Relaxed structures from a DFT study of atomic I adsorbed on Al-terminated RuAl(100) precovered with 20.5 O per nm²

They can include metastable forms and reference structures, such as a clean host or a free molecule. Learned potentials proposed many of the starting structures, and made any amorphous part.

A slab (Al48IO22Ru36), relaxed in rev-vdW-DF2 with the first 48 atoms held:
107
Lattice="10.7907 0 0 -4.1503 9.9606 0 0 0 25" pbc="T T F"
Al 0 0 6
Al 4.15 0.83 6
Al 8.3 1.66 6
Al 1.66 2.49 6
Al 5.81 3.32 6
Al -0.83 4.15 6
Al 3.32 4.98 6
Al 7.471 5.81 6
Al 0.83 6.64 6
Al 4.98 7.471 6
Al -1.66 8.3 6
Al 2.49 9.131 6
Ru 2.075 0.415 7.496
Ru 6.225 1.245 7.496
Ru -0.415 2.075 7.496
Ru 3.735 2.905 7.496
Ru 7.886 3.735 7.496
Ru 1.245 4.565 7.496
Ru 5.395 5.395 7.496
Ru -1.245 6.225 7.496
Ru 2.905 7.056 7.496
Ru 7.055 7.886 7.496
Ru 0.415 8.716 7.496
Ru 4.565 9.546 7.496
Al 0 0 8.993
Al 4.15 0.83 8.993
Al 8.3 1.66 8.993
Al 1.66 2.49 8.993
Al 5.81 3.32 8.993
Al -0.83 4.15 8.993
Al 3.32 4.98 8.993
Al 7.471 5.81 8.993
Al 0.83 6.64 8.993
Al 4.98 7.471 8.993
Al -1.66 8.3 8.993
Al 2.49 9.131 8.993
Ru 2.075 0.415 10.489
Ru 6.225 1.245 10.489
Ru -0.415 2.075 10.489
Ru 3.735 2.905 10.489
Ru 7.886 3.735 10.489
Ru 1.245 4.565 10.489
Ru 5.395 5.395 10.489
Ru -1.245 6.225 10.489
Ru 2.905 7.056 10.489
Ru 7.055 7.886 10.489
Ru 0.415 8.716 10.489
Ru 4.565 9.546 10.489
Al 10.762 0.024 11.943
Al 4.15 0.834 11.914
Al 1.658 2.523 11.942
Al 5.818 3.317 11.913
Al -0.831 4.123 11.927
Al 3.309 4.992 11.936
Al 7.467 5.805 11.918
Al 0.847 6.632 11.925
Al 5.015 7.46 11.891
Al -1.663 8.297 11.916
Al 2.456 9.145 11.89
Al 8.328 1.637 11.951
Ru 2.088 0.437 13.402
Ru 6.189 1.204 13.432
Ru 3.772 2.947 13.417
Ru 7.865 3.682 13.422
Ru 5.433 5.425 13.431
Ru -1.273 6.187 13.391
Ru 2.991 7.13 13.366
Ru 7.063 7.914 13.42
Ru 0.402 8.699 13.412
Ru 4.477 9.444 13.376
Ru -0.344 2.159 13.461
Ru 1.203 4.529 13.481
O 2.351 5.823 14.813
O 9.313 0.695 14.917
O 2.953 1.71 14.87
O 7.002 2.419 14.895
O 4.655 4.187 14.898
O 8.666 4.914 14.879
O -0.458 7.419 14.853
O -2.883 9.15 14.928
O 1.184 9.898 14.94
O 6.29 6.727 14.972
O 3.714 8.293 14.985
Al 0.128 0.394 15.639
Al 1.841 3.083 15.557
Al -0.978 3.603 15.655
Al 0.834 6.4 15.692
O 0.4 2.121 15.756
O 0.4 4.679 15.754
Al 4.124 0.885 16.048
Al 5.027 7.56 15.998
Al 8.071 1.445 16.103
Al 5.846 3.318 16.05
Al 3.547 5.118 16.098
Al 7.529 5.771 16.051
Al -1.605 8.29 16.054
Al 2.318 8.917 16.086
O 1.409 7.616 16.728
O 5.1 2.02 16.824
O 8.839 2.801 16.802
O 2.752 3.794 16.799
O 6.538 4.649 16.825
O -2.268 6.922 16.808
O -1.018 9.691 16.804
O 7.351 0.142 16.915
O 4.216 6.427 16.933
I 6.19 9.112 17.828

A slab (Al48IO22Ru36), relaxed in rev-vdW-DF2 with the first 48 atoms held:
107
Lattice="10.7907 0 0 -4.1503 9.9606 0 0 0 25" pbc="T T F"
Al 0 0 6
Al 4.15 0.83 6
Al 8.3 1.66 6
Al 1.66 2.49 6
Al 5.81 3.32 6
Al -0.83 4.15 6
Al 3.32 4.98 6
Al 7.471 5.81 6
Al 0.83 6.64 6
Al 4.98 7.471 6
Al -1.66 8.3 6
Al 2.49 9.131 6
Ru 2.075 0.415 7.496
Ru 6.225 1.245 7.496
Ru -0.415 2.075 7.496
Ru 3.735 2.905 7.496
Ru 7.886 3.735 7.496
Ru 1.245 4.565 7.496
Ru 5.395 5.395 7.496
Ru -1.245 6.225 7.496
Ru 2.905 7.056 7.496
Ru 7.055 7.886 7.496
Ru 0.415 8.716 7.496
Ru 4.565 9.546 7.496
Al 0 0 8.993
Al 4.15 0.83 8.993
Al 8.3 1.66 8.993
Al 1.66 2.49 8.993
Al 5.81 3.32 8.993
Al -0.83 4.15 8.993
Al 3.32 4.98 8.993
Al 7.471 5.81 8.993
Al 0.83 6.64 8.993
Al 4.98 7.471 8.993
Al -1.66 8.3 8.993
Al 2.49 9.131 8.993
Ru 2.075 0.415 10.489
Ru 6.225 1.245 10.489
Ru -0.415 2.075 10.489
Ru 3.735 2.905 10.489
Ru 7.886 3.735 10.489
Ru 1.245 4.565 10.489
Ru 5.395 5.395 10.489
Ru -1.245 6.225 10.489
Ru 2.905 7.056 10.489
Ru 7.055 7.886 10.489
Ru 0.415 8.716 10.489
Ru 4.565 9.546 10.489
Al 4.156 0.847 11.921
Al 8.297 1.685 11.907
Al 1.69 2.497 11.93
Al 5.814 3.266 11.908
Al -0.839 4.184 11.914
Al 3.301 4.953 11.897
Al 7.45 5.812 11.929
Al 0.83 6.639 11.922
Al 5.036 7.454 11.932
Al 2.473 9.139 11.907
Al 0.034 0.012 11.956
Al -1.724 8.327 11.994
Ru 2.069 0.485 13.418
Ru 6.226 1.212 13.445
Ru -0.388 2.199 13.409
Ru 7.871 3.709 13.445
Ru 1.276 4.57 13.427
Ru 5.33 5.214 13.379
Ru -1.258 6.214 13.418
Ru 2.961 7.069 13.372
Ru 0.404 8.711 13.421
Ru 4.551 9.585 13.355
Ru 3.744 2.887 13.464
Ru 7.03 7.886 13.54
O 9.506 0.977 14.818
O 6.29 6.328 14.763
O -0.323 7.389 14.828
O 3.77 8.358 14.836
O 8.682 4.971 14.924
O 2.294 5.761 14.869
O 1.257 9.9 14.921
O 2.869 1.622 15.035
O 7.062 2.417 14.95
O 0.476 3.439 15.042
O 4.584 4.049 14.99
Al 0.341 0.215 15.186
O 6.515 8.582 15.556
Al 5.16 7.504 15.661
Al 1.075 6.646 15.816
Al 4.029 0.543 16.046
Al -0.814 4.313 16.05
Al 2.583 9.165 16.037
Al 8.394 1.726 16.082
Al 1.849 2.738 16.053
Al 5.724 3.053 16.084
Al 3.573 5.107 16.112
Al 7.326 5.569 16.103
Al -1.24 7.505 16.58
O -0.193 5.835 16.73
O 4.398 6.456 16.743
O -0.937 9.177 16.743
O 7.716 0.348 16.815
O 4.874 1.792 16.843
O 9.178 3.043 16.833
O 1.739 7.878 16.757
O 2.523 4.029 16.914
O 6.488 4.327 16.888
O -2.738 6.831 16.965
I 0.782 1.07 17.707

A slab (Al48IO22Ru36), relaxed in rev-vdW-DF2 with the first 48 atoms held:
107
Lattice="10.7907 0 0 -4.1503 9.9606 0 0 0 25" pbc="T T F"
Al 0 0 6
Al 4.15 0.83 6
Al 8.3 1.66 6
Al 1.66 2.49 6
Al 5.81 3.32 6
Al -0.83 4.15 6
Al 3.32 4.98 6
Al 7.471 5.81 6
Al 0.83 6.64 6
Al 4.98 7.471 6
Al -1.66 8.3 6
Al 2.49 9.131 6
Ru 2.075 0.415 7.496
Ru 6.225 1.245 7.496
Ru -0.415 2.075 7.496
Ru 3.735 2.905 7.496
Ru 7.886 3.735 7.496
Ru 1.245 4.565 7.496
Ru 5.395 5.395 7.496
Ru -1.245 6.225 7.496
Ru 2.905 7.056 7.496
Ru 7.055 7.886 7.496
Ru 0.415 8.716 7.496
Ru 4.565 9.546 7.496
Al 0 0 8.993
Al 4.15 0.83 8.993
Al 8.3 1.66 8.993
Al 1.66 2.49 8.993
Al 5.81 3.32 8.993
Al -0.83 4.15 8.993
Al 3.32 4.98 8.993
Al 7.471 5.81 8.993
Al 0.83 6.64 8.993
Al 4.98 7.471 8.993
Al -1.66 8.3 8.993
Al 2.49 9.131 8.993
Ru 2.075 0.415 10.489
Ru 6.225 1.245 10.489
Ru -0.415 2.075 10.489
Ru 3.735 2.905 10.489
Ru 7.886 3.735 10.489
Ru 1.245 4.565 10.489
Ru 5.395 5.395 10.489
Ru -1.245 6.225 10.489
Ru 2.905 7.056 10.489
Ru 7.055 7.886 10.489
Ru 0.415 8.716 10.489
Ru 4.565 9.546 10.489
Al 0.036 0.011 11.945
Al 4.138 0.847 11.928
Al 8.3 1.67 11.911
Al 1.678 2.486 11.94
Al 5.832 3.287 11.891
Al -0.827 4.152 11.918
Al 3.288 5.003 11.893
Al 7.463 5.813 11.929
Al 0.826 6.632 11.917
Al 5 7.463 11.924
Al 2.483 9.133 11.909
Al -1.697 8.292 11.951
Ru 6.207 1.222 13.419
Ru -0.387 2.126 13.423
Ru 3.769 3.016 13.38
Ru 7.864 3.683 13.432
Ru 5.356 5.283 13.356
Ru -1.27 6.177 13.424
Ru 2.921 7.083 13.41
Ru 0.394 8.676 13.393
Ru 4.576 9.589 13.378
Ru 2.055 0.378 13.467
Ru 1.271 4.609 13.452
Ru 7.078 7.92 13.485
O 6.308 6.375 14.792
O 3.75 8.389 14.85
O 9.552 0.917 14.888
O 2.809 1.944 14.883
O 6.991 2.423 14.94
O 4.572 4.173 14.941
O 8.684 4.892 14.901
O 2.145 5.9 14.944
O -0.436 7.394 14.886
O 1.216 9.887 14.87
O 0.446 3.363 14.972
Al 0.445 0.329 15.413
Al 5.22 7.607 15.638
Al -2.09 7.938 15.617
Al 3.928 0.727 15.698
O 6.696 8.613 15.687
O -1.684 9.645 15.766
Al 8.301 1.658 16.039
Al -0.85 4.17 16.042
Al 1.86 2.955 16.073
Al 5.631 3.112 16.077
Al 3.55 5.281 16.068
Al 7.363 5.527 16.102
Al 0.804 6.647 16.052
Al 2.488 9.13 16.061
O 4.802 1.76 16.728
O 4.379 6.62 16.728
O 7.656 0.295 16.813
O 9.06 2.955 16.815
O 0.13 5.301 16.821
O -2.48 6.768 16.792
O 1.475 8.004 16.816
O 2.792 4.047 16.948
O 6.433 4.36 16.896
I 0.81 1.359 17.846

A slab (Al48IO22Ru36), relaxed in rev-vdW-DF2 with the first 48 atoms held:
107
Lattice="10.7907 0 0 -4.1503 9.9606 0 0 0 25" pbc="T T F"
Al 0 0 6
Al 4.15 0.83 6
Al 8.3 1.66 6
Al 1.66 2.49 6
Al 5.81 3.32 6
Al -0.83 4.15 6
Al 3.32 4.98 6
Al 7.471 5.81 6
Al 0.83 6.64 6
Al 4.98 7.471 6
Al -1.66 8.3 6
Al 2.49 9.131 6
Ru 2.075 0.415 7.496
Ru 6.225 1.245 7.496
Ru -0.415 2.075 7.496
Ru 3.735 2.905 7.496
Ru 7.886 3.735 7.496
Ru 1.245 4.565 7.496
Ru 5.395 5.395 7.496
Ru -1.245 6.225 7.496
Ru 2.905 7.056 7.496
Ru 7.055 7.886 7.496
Ru 0.415 8.716 7.496
Ru 4.565 9.546 7.496
Al 0 0 8.993
Al 4.15 0.83 8.993
Al 8.3 1.66 8.993
Al 1.66 2.49 8.993
Al 5.81 3.32 8.993
Al -0.83 4.15 8.993
Al 3.32 4.98 8.993
Al 7.471 5.81 8.993
Al 0.83 6.64 8.993
Al 4.98 7.471 8.993
Al -1.66 8.3 8.993
Al 2.49 9.131 8.993
Ru 2.075 0.415 10.489
Ru 6.225 1.245 10.489
Ru -0.415 2.075 10.489
Ru 3.735 2.905 10.489
Ru 7.886 3.735 10.489
Ru 1.245 4.565 10.489
Ru 5.395 5.395 10.489
Ru -1.245 6.225 10.489
Ru 2.905 7.056 10.489
Ru 7.055 7.886 10.489
Ru 0.415 8.716 10.489
Ru 4.565 9.546 10.489
Al 10.762 0.015 11.934
Al 4.161 0.83 11.906
Al 8.318 1.641 11.939
Al 1.656 2.531 11.939
Al 5.816 3.322 11.912
Al -0.825 4.125 11.941
Al 3.301 5.001 11.946
Al 7.465 5.808 11.921
Al 0.858 6.627 11.941
Al 5.012 7.454 11.885
Al -1.661 8.292 11.912
Al 2.451 9.135 11.892
Ru 2.109 0.443 13.37
Ru 6.19 1.203 13.429
Ru 3.771 2.94 13.407
Ru 7.857 3.69 13.418
Ru 5.431 5.441 13.437
Ru -1.276 6.197 13.399
Ru 3.013 7.141 13.385
Ru 7.054 7.91 13.423
Ru 0.398 8.691 13.42
Ru 4.465 9.435 13.372
Ru -0.369 2.146 13.48
Ru 1.198 4.514 13.484
O 9.293 0.802 14.791
O -2.83 9.188 14.847
O 2.967 1.686 14.855
O 7.006 2.416 14.891
O 4.671 4.183 14.907
O 8.645 4.932 14.882
O 2.404 5.857 14.887
O -0.478 7.425 14.874
O 1.189 9.898 14.941
O 6.22 6.737 15.009
O 3.751 8.242 15.05
Al 1.825 3.021 15.527
Al 0.065 0.318 15.636
Al -0.985 3.625 15.643
O 0.387 2.063 15.731
O 0.4 4.687 15.747
Al 0.835 6.414 15.685
Al 5.861 3.29 16.043
Al 7.49 5.787 16.041
Al 4.12 0.87 16.055
Al 8.102 1.45 16.092
Al 3.534 5.045 16.058
Al 5.217 7.883 16.06
Al -1.663 8.309 16.061
Al 2.335 8.927 16.072
O 1.424 7.628 16.727
O 5.094 2.013 16.828
O 8.835 2.824 16.792
O 2.731 3.741 16.78
O 6.5 4.652 16.814
O -2.342 6.951 16.814
O 6.128 9.138 16.756
O -1.029 9.688 16.812
O 7.386 0.143 16.896
I 4.266 6.543 18.058

A slab (Al48O22Ru36), relaxed in rev-vdW-DF2 with the first 48 atoms held:
106
Lattice="10.7907 0 0 -4.1503 9.9606 0 0 0 25" pbc="T T F"
Al 0 0 6
Al 4.15 0.83 6
Al 8.3 1.66 6
Al 1.66 2.49 6
Al 5.81 3.32 6
Al -0.83 4.15 6
Al 3.32 4.98 6
Al 7.471 5.81 6
Al 0.83 6.64 6
Al 4.98 7.471 6
Al -1.66 8.3 6
Al 2.49 9.131 6
Ru 2.075 0.415 7.496
Ru 6.225 1.245 7.496
Ru -0.415 2.075 7.496
Ru 3.735 2.905 7.496
Ru 7.886 3.735 7.496
Ru 1.245 4.565 7.496
Ru 5.395 5.395 7.496
Ru -1.245 6.225 7.496
Ru 2.905 7.056 7.496
Ru 7.055 7.886 7.496
Ru 0.415 8.716 7.496
Ru 4.565 9.546 7.496
Al 0 0 8.993
Al 4.15 0.83 8.993
Al 8.3 1.66 8.993
Al 1.66 2.49 8.993
Al 5.81 3.32 8.993
Al -0.83 4.15 8.993
Al 3.32 4.98 8.993
Al 7.471 5.81 8.993
Al 0.83 6.64 8.993
Al 4.98 7.471 8.993
Al -1.66 8.3 8.993
Al 2.49 9.131 8.993
Ru 2.075 0.415 10.489
Ru 6.225 1.245 10.489
Ru -0.415 2.075 10.489
Ru 3.735 2.905 10.489
Ru 7.886 3.735 10.489
Ru 1.245 4.565 10.489
Ru 5.395 5.395 10.489
Ru -1.245 6.225 10.489
Ru 2.905 7.056 10.489
Ru 7.055 7.886 10.489
Ru 0.415 8.716 10.489
Ru 4.565 9.546 10.489
Al 4.175 0.855 11.918
Al 8.273 1.678 11.912
Al 1.703 2.518 11.947
Al 5.833 3.311 11.939
Al -0.844 4.184 11.928
Al 3.333 4.99 11.947
Al 7.459 5.742 11.915
Al 0.826 6.652 11.918
Al 4.98 7.428 11.929
Al -1.679 8.312 11.941
Al 2.452 9.129 11.922
Al -4.125 9.942 11.923
Ru 7.051 7.785 13.33
Ru 2.094 0.443 13.383
Ru -0.414 2.134 13.366
Ru 2.918 7.077 13.443
Ru 0.372 8.692 13.448
Ru 4.531 9.541 13.36
Ru 6.212 1.216 13.484
Ru 3.797 2.945 13.461
Ru 7.888 3.698 13.495
Ru 1.263 4.63 13.451
Ru 5.408 5.346 13.468
Ru -1.264 6.235 13.475
O 9.479 0.919 14.787
O -0.379 7.419 14.788
Al -4.007 9.8 14.765
O 2.928 1.565 14.946
O 0.378 3.334 14.922
O 6.338 6.59 14.95
O 3.788 8.337 14.904
O 7.077 2.4 14.997
O 4.61 4.172 15.017
O 8.729 4.936 15
O 2.12 5.912 14.976
O 1.184 9.899 14.963
Al 2.03 2.989 15.481
Al 5.204 7.67 15.916
Al 3.999 0.62 16.127
Al 8.381 1.596 16.109
Al 5.751 3.149 16.108
Al -0.802 4.122 16.131
Al 3.475 5.225 16.127
Al 7.441 5.657 16.135
Al 0.737 6.708 16.058
Al 2.501 9.111 16.058
O 6.505 8.936 16.343
O 7.717 0.215 16.834
O 4.949 1.838 16.84
O 2.615 3.882 16.785
O 0.018 5.404 16.846
O 4.324 6.533 16.832
O 1.483 8.013 16.846
O 9.332 2.758 16.884
O 6.623 4.376 16.881
Al -2.62 8.491 16.909
O -1.416 9.658 16.858
O -2.622 6.841 17.13
